Relaxed structures: Ti(0001) on LiF(110) (rock salt structure)

The metal film is strained to fit the substrate, and the learned potential PET-MAD placed it. DFT then relaxed the substrate's upper half and the film's two nearest planes, with the rest of the film rigid.

The interface (42 F, 42 Li and 44 Ti atoms), relaxed in r2SCAN+rVV10:
128
Lattice="2.8095 3.9732 0 -14.0475 7.9465 0 0 0 27.54" pbc="T T F"
F -2.813 1.988 5.5
F -0.003 1.988 5.5
F -8.432 5.961 5.5
F -5.622 5.961 5.5
F -2.813 5.961 5.5
F -11.241 9.934 5.5
F -8.432 9.934 5.5
Li -5.62 3.967 5.62
Li -2.81 3.967 5.62
Li -0.001 3.967 5.62
Li -11.239 7.94 5.62
Li -8.429 7.94 5.62
Li -5.62 7.94 5.62
Li -11.239 11.913 5.62
Li -1.409 1.984 6.802
Li 1.401 1.984 6.802
Li -9.837 5.958 6.802
Li -7.028 5.958 6.802
Li -4.218 5.957 6.802
Li -1.409 5.957 6.802
Li -9.837 9.931 6.802
F -7.026 3.974 6.854
F -4.217 3.974 6.854
F -1.407 3.974 6.854
F 1.402 3.974 6.854
F -12.645 7.948 6.854
F -9.836 7.948 6.854
F -7.026 7.948 6.854
Li 0 0 8.314
F -2.809 1.987 8.314
F 0 1.987 8.314
Li -5.619 3.973 8.314
Li -2.809 3.973 8.314
Li 0 3.973 8.314
F -8.428 5.96 8.314
F -5.619 5.96 8.314
F -2.809 5.96 8.314
Li -11.238 7.947 8.314
Li -8.428 7.947 8.314
Li -5.619 7.947 8.314
F -11.238 9.933 8.314
F -8.428 9.933 8.314
F -4.207 3.981 9.647
Li -1.408 1.997 9.664
Li 1.389 1.985 9.703
F -7.018 3.994 9.698
F -1.391 3.974 9.708
F 1.411 3.977 9.73
Li -9.83 5.947 9.685
Li -7.001 5.969 9.656
Li -4.198 5.959 9.66
Li -1.398 5.971 9.662
F -12.659 7.917 9.731
F -9.847 7.934 9.722
F -7.025 7.946 9.715
Li -9.85 9.91 9.67
F -2.808 2.008 11.075
F 0.026 2.011 11.145
Li -5.559 3.985 11.094
Li -2.815 4.003 11.109
F -8.432 5.972 11.14
F -5.581 5.988 11.073
F -2.795 5.975 11.076
Li -11.302 7.894 11.132
Li -5.546 7.939 11.118
F -8.422 9.863 11.139
Li 0.003 4.021 11.17
Li 2.742 3.952 11.189
Li -8.424 7.913 11.165
F -11.31 9.888 11.161
Li -1.411 2.105 12.347
F -4.189 3.988 12.349
Li -4.163 5.895 12.42
Li -7.001 5.95 12.357
Li -1.423 6.063 12.408
Li -9.815 9.847 12.378
F -1.431 3.985 12.52
F -6.877 4.057 12.503
Li -9.818 5.906 12.526
F -9.994 7.938 12.504
F -6.826 7.856 12.523
Li -12.692 9.797 12.549
F 1.342 4.2 12.579
F -12.775 7.761 12.556
Ti -1.446 3.937 14.643
Ti -6.464 4.249 14.586
Ti -6.247 7.653 14.579
Ti -10.488 8.025 14.583
Ti 1.202 4.572 14.682
Ti -10.317 11.327 14.723
Ti -4.07 2.681 15.199
Ti 0.67 2.018 15.33
Ti -3.905 5.535 15.275
Ti -8.428 6.314 15.283
Ti -8.359 9.403 15.298
Ti -11.383 9.602 17.129
Ti -2.25 2.309 17.16
Ti -0.21 0.434 17.287
Ti 0.061 3.608 17.309
Ti -4.809 4.04 17.331
Ti -2.172 5.111 17.27
Ti -6.777 5.961 17.283
Ti -11.904 6.964 17.312
Ti -4.491 7.231 17.255
Ti -9.357 7.763 17.32
Ti -6.696 8.775 17.291
Ti -1.793 1.023 19.7
Ti 0.761 2.107 19.7
Ti -4.091 2.829 19.7
Ti -1.537 3.913 19.7
Ti -6.39 4.635 19.7
Ti -3.836 5.719 19.7
Ti -8.689 6.441 19.7
Ti -6.135 7.525 19.7
Ti -10.988 8.247 19.7
Ti -8.433 9.331 19.7
Ti -10.732 11.137 19.7
Ti -0.175 0.782 22.013
Ti -2.474 2.588 22.013
Ti 0.08 3.672 22.013
Ti -4.772 4.394 22.013
Ti -2.218 5.478 22.013
Ti -7.071 6.2 22.013
Ti -11.924 6.923 22.013
Ti -4.517 7.284 22.013
Ti -9.37 8.006 22.013
Ti -6.816 9.09 22.013
Ti -11.668 9.812 22.013

The strained film alone (44 Ti atoms), relaxed in r2SCAN+rVV10:
44
Lattice="2.8095 3.9732 0 -14.0475 7.9465 0 0 0 27.54" pbc="T T F"
Ti -10.893 8.043 14.859
Ti -1.452 3.755 15.027
Ti 1.094 4.848 14.979
Ti -6.061 7.374 14.98
Ti 0.824 1.968 15.135
Ti -4.017 2.681 15.091
Ti -6.341 4.497 15.055
Ti -3.783 5.582 15.09
Ti -8.637 6.316 15.112
Ti -8.405 9.211 15.129
Ti -10.632 11.029 15.109
Ti -2.334 2.288 17.221
Ti -6.71 8.754 17.247
Ti -11.526 9.467 17.213
Ti -0.123 0.496 17.276
Ti 0.177 3.445 17.276
Ti -4.697 4.1 17.263
Ti -2.125 5.167 17.253
Ti -6.95 5.928 17.252
Ti -11.807 6.702 17.293
Ti -4.439 7.018 17.259
Ti -9.327 7.739 17.271
Ti -1.793 1.023 19.7
Ti 0.761 2.107 19.7
Ti -4.091 2.829 19.7
Ti -1.537 3.913 19.7
Ti -6.39 4.635 19.7
Ti -3.836 5.719 19.7
Ti -8.689 6.441 19.7
Ti -6.135 7.525 19.7
Ti -10.988 8.247 19.7
Ti -8.433 9.331 19.7
Ti -10.732 11.137 19.7
Ti -0.175 0.782 22.013
Ti -2.474 2.588 22.013
Ti 0.08 3.672 22.013
Ti -4.772 4.394 22.013
Ti -2.218 5.478 22.013
Ti -7.071 6.2 22.013
Ti -11.924 6.923 22.013
Ti -4.517 7.284 22.013
Ti -9.37 8.006 22.013
Ti -6.816 9.09 22.013
Ti -11.668 9.812 22.013

The substrate's slab alone (42 F and 42 Li atoms), relaxed in r2SCAN+rVV10:
84
Lattice="2.8095 3.9732 0 -14.0475 7.9465 0 0 0 27.54" pbc="T T F"
F -2.813 1.988 5.5
F -0.003 1.988 5.5
F -8.432 5.961 5.5
F -5.622 5.961 5.5
F -2.813 5.961 5.5
F -11.241 9.934 5.5
F -8.432 9.934 5.5
Li -5.62 3.967 5.62
Li -2.81 3.967 5.62
Li -0.001 3.967 5.62
Li -11.239 7.94 5.62
Li -8.429 7.94 5.62
Li -5.62 7.94 5.62
Li -11.239 11.913 5.62
Li -1.409 1.984 6.802
Li 1.401 1.984 6.802
Li -9.837 5.958 6.802
Li -7.028 5.958 6.802
Li -4.218 5.957 6.802
Li -1.409 5.957 6.802
Li -9.837 9.931 6.802
F -7.026 3.974 6.854
F -4.217 3.974 6.854
F -1.407 3.974 6.854
F 1.402 3.974 6.854
F -12.645 7.948 6.854
F -9.836 7.948 6.854
F -7.026 7.948 6.854
Li 0 0 8.314
F -2.809 1.987 8.314
F 0 1.987 8.314
Li -5.619 3.973 8.314
Li -2.809 3.973 8.314
Li 0 3.973 8.314
F -8.428 5.96 8.314
F -5.619 5.96 8.314
F -2.809 5.96 8.314
Li -11.238 7.947 8.314
Li -8.428 7.947 8.314
Li -5.619 7.947 8.314
F -11.238 9.933 8.314
F -8.428 9.933 8.314
Li -1.407 1.987 9.657
Li 1.403 1.987 9.657
F -4.216 3.973 9.681
F -1.406 3.973 9.681
F 1.403 3.973 9.681
Li -9.835 5.96 9.657
Li -7.026 5.96 9.657
Li -4.216 5.96 9.657
Li -1.407 5.96 9.657
F -12.644 7.947 9.681
F -9.835 7.947 9.681
F -7.025 7.947 9.681
F -4.216 7.946 9.681
Li -9.835 9.933 9.657
F -2.812 1.987 11.12
F -0.003 1.986 11.12
F -8.431 5.96 11.12
F -5.622 5.96 11.12
F -2.812 5.96 11.12
F -11.241 9.933 11.12
F -8.431 9.933 11.12
Li -5.622 3.973 11.184
Li -2.812 3.973 11.184
Li -0.003 3.973 11.184
Li 2.807 3.973 11.184
Li -11.241 7.946 11.184
Li -8.431 7.946 11.184
Li -5.622 7.946 11.184
Li -1.408 1.986 12.353
Li 1.401 1.986 12.353
Li -9.836 5.959 12.353
Li -7.027 5.959 12.353
Li -4.218 5.959 12.353
Li -1.408 5.959 12.353
Li -9.836 9.933 12.353
F -4.218 3.973 12.469
F -1.408 3.973 12.469
F 1.401 3.973 12.469
F -12.646 7.946 12.469
F -9.837 7.946 12.469
F -7.027 7.946 12.469
F -4.218 7.946 12.469

The strained film alone (44 Ti atoms), relaxed in r2SCAN+rVV10:
44
Lattice="2.8095 3.9732 0 -14.0475 7.9465 0 0 0 27.54" pbc="T T F"
Ti -1.187 0.933 14.78
Ti 1.367 2.017 14.78
Ti -3.486 2.739 14.78
Ti -0.931 3.823 14.78
Ti -5.784 4.545 14.78
Ti -3.23 5.629 14.78
Ti -8.083 6.351 14.78
Ti -5.529 7.435 14.78
Ti -10.382 8.157 14.78
Ti -7.827 9.241 14.78
Ti -10.126 11.047 14.78
Ti -1.824 2.349 16.979
Ti 0.731 3.433 16.979
Ti -4.122 4.155 16.979
Ti -1.568 5.239 16.979
Ti -6.421 5.961 16.979
Ti -11.274 6.684 16.979
Ti -3.867 7.045 16.979
Ti -8.719 7.767 16.979
Ti -13.572 8.49 16.979
Ti -6.165 8.851 16.979
Ti -11.018 9.573 16.979
Ti -1.248 1.065 19.42
Ti 1.306 2.149 19.42
Ti -3.546 2.871 19.42
Ti -0.992 3.955 19.42
Ti -5.845 4.677 19.42
Ti -3.291 5.761 19.42
Ti -8.144 6.483 19.42
Ti -5.59 7.567 19.42
Ti -10.442 8.289 19.42
Ti -7.888 9.373 19.42
Ti -10.187 11.179 19.42
Ti 0.37 0.824 21.733
Ti -1.929 2.63 21.733
Ti 0.625 3.714 21.733
Ti -4.228 4.436 21.733
Ti -9.08 5.159 21.733
Ti -1.673 5.52 21.733
Ti -6.526 6.242 21.733
Ti -11.379 6.965 21.733
Ti -3.972 7.326 21.733
Ti -8.825 8.048 21.733
Ti -11.123 9.854 21.733
